Relaxed crystal structures

Pb4CuV3O12 (P-3), relaxed in HSE06:
{"group": "P-3", "cell": {"a": 10.155, "c": 7.297}, "sites": [["Cu", "2d", "1/3", "2/3", 0.0516], ["Pb", "2d", "1/3", "2/3", 0.4891], ["Pb", "6g", 0.2633, 0.0093, 0.2249], ["V", "6g", 0.4041, 0.3859, 0.2351], ["O", "6g", 0.3249, 0.4982, 0.2465], ["O", "6g", 0.5946, 0.4878, 0.1808], ["O", "6g", 0.3019, 0.238, 0.0821], ["O", "6g", 0.389, 0.3, 0.4347]]}

AgPb4V3O12 (P-3), relaxed in HSE06:
{"group": "P-3", "cell": {"a": 10.198, "c": 7.376}, "sites": [["Ag", "2d", "1/3", "2/3", -0.0023], ["Pb", "2d", "1/3", "2/3", 0.4753], ["Pb", "6g", 0.26, 0.0032, 0.2256], ["V", "6g", 0.3978, 0.3817, 0.2397], ["O", "6g", 0.31, 0.4854, 0.2538], ["O", "6g", 0.5879, 0.4928, 0.1901], ["O", "6g", 0.3046, 0.238, 0.0826], ["O", "6g", 0.3831, 0.2936, 0.4344]]}

AgPb4V3O12 (P63), relaxed in HSE06:
{"group": "P6_3", "cell": {"a": 10.213, "c": 7.37}, "sites": [["Ag", "2b", "1/3", "2/3", -0.0018], ["Pb", "2b", "1/3", "2/3", 0.4726], ["Pb", "6c", 0.2648, 0.0123, 0.2723], ["V", "6c", 0.3982, 0.378, 0.255], ["O", "6c", 0.3172, 0.4874, 0.2517], ["O", "6c", 0.5926, 0.4865, 0.2743], ["O", "6c", 0.3234, 0.2495, 0.4247], ["O", "6c", 0.3595, 0.2719, 0.0643]]}

NaPb3SnV3O12 (P-3), relaxed in HSE06:
{"group": "P-3", "cell": {"a": 10.214, "c": 7.34}, "sites": [["Na", "2d", "1/3", "2/3", -0.0179], ["Sn", "2d", "1/3", "2/3", 0.4388], ["Pb", "6g", 0.2643, 0.0104, 0.2289], ["V", "6g", 0.3968, 0.3856, 0.2396], ["O", "6g", 0.3123, 0.4948, 0.2465], ["O", "6g", 0.586, 0.4915, 0.1904], ["O", "6g", 0.3075, 0.2421, 0.082], ["O", "6g", 0.3748, 0.2981, 0.4362]]}

KPb3SnV3O12 (P-3), relaxed in r2SCAN:
{"group": "P-3", "cell": {"a": 10.131, "c": 7.452}, "sites": [["K", "2d", "1/3", "2/3", -0.0374], ["Sn", "2d", "1/3", "2/3", 0.4387], ["Pb", "6g", 0.2529, 0.0016, 0.2502], ["V", "6g", 0.3856, 0.3791, 0.2513], ["O", "6g", 0.287, 0.4798, 0.2581], ["O", "6g", 0.5791, 0.5012, 0.2464], ["O", "6g", 0.3376, 0.2612, 0.4309], ["O", "6g", 0.3311, 0.2598, 0.0726]]}

KPb4V3O12 (P-3), relaxed in HSE06:
{"group": "P-3", "cell": {"a": 10.196, "c": 7.497}, "sites": [["K", "2d", "1/3", "2/3", -0.0189], ["Pb", "2d", "1/3", "2/3", 0.4673], ["Pb", "6g", 0.2589, 0.002, 0.2493], ["V", "6g", 0.3877, 0.3751, 0.2538], ["O", "6g", 0.2923, 0.4734, 0.2623], ["O", "6g", 0.5811, 0.4946, 0.2541], ["O", "6g", 0.3408, 0.2568, 0.4297], ["O", "6g", 0.3355, 0.2612, 0.074]]}

TlSrPb3V3O12 (P-1), relaxed in r2SCAN:
{"group": "P-1", "cell": {"a": 10.513, "b": 10.214, "c": 7.486, "alpha": 90.34, "beta": 91.51, "gamma": 122.16}, "sites": [["Tl", "2i", 0.3417, 0.6833, 0.984], ["Pb", "2i", 0.3424, 0.6518, 0.4833], ["Sr", "2i", 0.2618, 0.9924, 0.2422], ["Pb", "2i", 0.9963, 0.2631, 0.2345], ["Pb", "2i", 0.7373, 0.7544, 0.2579], ["V", "2i", 0.3784, 0.3683, 0.2322], ["V", "2i", 0.6345, 0.0107, 0.2733], ["V", "2i", 1.0065, 0.6203, 0.2798], ["O", "2i", 0.2845, 0.4635, 0.2381], ["O", "2i", 0.5344, 0.8084, 0.2726], ["O", "2i", 0.1996, 0.7128, 0.3025], ["O", "2i", 0.571, 0.4988, 0.2346], ["O", "2i", 0.5263, 0.0853, 0.3155], ["O", "2i", 0.9277, 0.4347, 0.1933], ["O", "2i", 0.3376, 0.2548, 0.4125], ["O", "2i", 0.7821, 0.076, 0.4234], ["O", "2i", 0.9233, 0.6095, 0.4774], ["O", "2i", 0.3167, 0.2381, 0.0566], ["O", "2i", 0.7165, 0.075, 0.0736], ["O", "2i", 0.9784, 0.7365, 0.1452]]}

TlSrPb2SnV3O12 (P-1), relaxed in r2SCAN:
{"group": "P-1", "cell": {"a": 10.036, "b": 10.423, "c": 7.351, "alpha": 89.99, "beta": 90.4, "gamma": 119.27}, "sites": [["Sr", "2i", 0.3504, 0.6876, 0.9725], ["Sn", "2i", 0.3443, 0.6749, 0.4417], ["Tl", "2i", 0.2241, 1.0077, 0.2494], ["Pb", "2i", 0.9766, 0.2453, 0.2562], ["Pb", "2i", 0.7526, 0.7362, 0.2396], ["V", "2i", 0.4101, 0.3964, 0.2456], ["V", "2i", 0.6161, 0.024, 0.2548], ["V", "2i", 0.9852, 0.5985, 0.2451], ["O", "2i", 0.3401, 0.5187, 0.2384], ["O", "2i", 0.511, 0.83, 0.2537], ["O", "2i", 0.1807, 0.6735, 0.2413], ["O", "2i", 0.6079, 0.4918, 0.2312], ["O", "2i", 0.503, 0.1026, 0.2529], ["O", "2i", 0.8961, 0.4087, 0.2158], ["O", "2i", 0.3613, 0.299, 0.4392], ["O", "2i", 0.7421, 0.0946, 0.4322], ["O", "2i", 0.9272, 0.6391, 0.4417], ["O", "2i", 0.3532, 0.278, 0.0643], ["O", "2i", 0.7314, 0.0944, 0.0711], ["O", "2i", 0.9222, 0.6685, 0.0766]]}

TlSrPb2SnV3O12 (P-1), relaxed in HSE06:
{"group": "P-1", "cell": {"a": 10.223, "b": 10.609, "c": 7.462, "alpha": 89.9, "beta": 90.7, "gamma": 119.66}, "sites": [["Sr", "2i", 0.3492, 0.6884, 0.9725], ["Sn", "2i", 0.3479, 0.676, 0.4323], ["Tl", "2i", 0.2338, 0.0144, 0.2508], ["Pb", "2i", 0.9643, 0.245, 0.2661], ["Pb", "2i", 0.7521, 0.7221, 0.2261], ["V", "2i", 0.4116, 0.399, 0.2419], ["V", "2i", 0.6135, 0.0269, 0.2523], ["V", "2i", 0.9866, 0.5939, 0.2491], ["O", "2i", 0.3592, 0.5306, 0.2346], ["O", "2i", 0.5029, 0.8377, 0.2494], ["O", "2i", 0.1766, 0.6596, 0.238], ["O", "2i", 0.606, 0.4829, 0.2273], ["O", "2i", 0.5087, 0.1091, 0.2527], ["O", "2i", 0.8908, 0.4075, 0.2177], ["O", "2i", 0.3582, 0.3046, 0.4287], ["O", "2i", 0.7398, 0.0928, 0.4259], ["O", "2i", 0.9394, 0.6351, 0.4452], ["O", "2i", 0.3455, 0.2823, 0.0639], ["O", "2i", 0.7246, 0.0939, 0.0726], ["O", "2i", 0.9246, 0.666, 0.089]]}

TlCaPb2SnV3O12 (P-1), relaxed in HSE06:
{"group": "P-1", "cell": {"a": 10.14, "b": 10.488, "c": 7.376, "alpha": 91.65, "beta": 90.19, "gamma": 119.35}, "sites": [["Ca", "2i", 0.3519, 0.6749, 0.9892], ["Sn", "2i", 0.3429, 0.6943, 0.4444], ["Tl", "2i", 0.2455, 0.0233, 0.2373], ["Pb", "2i", 0.9939, 0.264, 0.2237], ["Pb", "2i", 0.7468, 0.7278, 0.2391], ["V", "2i", 0.415, 0.4004, 0.2361], ["V", "2i", 0.6159, 0.0265, 0.2516], ["V", "2i", 0.9867, 0.5949, 0.2332], ["O", "2i", 0.3582, 0.5284, 0.2273], ["O", "2i", 0.4977, 0.8364, 0.2501], ["O", "2i", 0.1786, 0.6598, 0.2293], ["O", "2i", 0.6106, 0.4846, 0.2157], ["O", "2i", 0.5256, 0.115, 0.1785], ["O", "2i", 0.889, 0.4079, 0.1818], ["O", "2i", 0.362, 0.3073, 0.4249], ["O", "2i", 0.684, 0.0959, 0.4597], ["O", "2i", 0.9377, 0.6278, 0.4327], ["O", "2i", 0.3475, 0.2776, 0.0561], ["O", "2i", 0.7692, 0.0702, 0.1187], ["O", "2i", 0.9296, 0.6812, 0.0808]]}

TlCaPb2SnV3O12 (P-1), relaxed in HSE06:
{"group": "P-1", "cell": {"a": 10.181, "b": 10.317, "c": 7.743, "alpha": 88.17, "beta": 89.1, "gamma": 117.7}, "sites": [["Ca", "2i", 0.3467, 0.6837, 0.0036], ["Tl", "2i", 0.3201, 0.6603, 0.4849], ["Pb", "2i", 0.2806, 0.0452, 0.2902], ["Sn", "2i", 0.9704, 0.2464, 0.1987], ["Pb", "2i", 0.7401, 0.7158, 0.2163], ["V", "2i", 0.4145, 0.3876, 0.2208], ["V", "2i", 0.6149, 0.0186, 0.242], ["V", "2i", 0.9799, 0.5909, 0.2106], ["O", "2i", 0.3582, 0.5145, 0.2123], ["O", "2i", 0.5064, 0.8442, 0.2043], ["O", "2i", 0.1628, 0.659, 0.2095], ["O", "2i", 0.608, 0.4721, 0.2012], ["O", "2i", 0.5195, 0.1203, 0.2141], ["O", "2i", 0.8907, 0.4011, 0.1753], ["O", "2i", 0.3559, 0.2756, 0.4028], ["O", "2i", 0.6829, 0.0387, 0.4414], ["O", "2i", 0.9155, 0.6207, 0.3918], ["O", "2i", 0.3529, 0.2714, 0.0551], ["O", "2i", 0.7648, 0.0968, 0.0966], ["O", "2i", 0.9257, 0.6838, 0.0529]]}
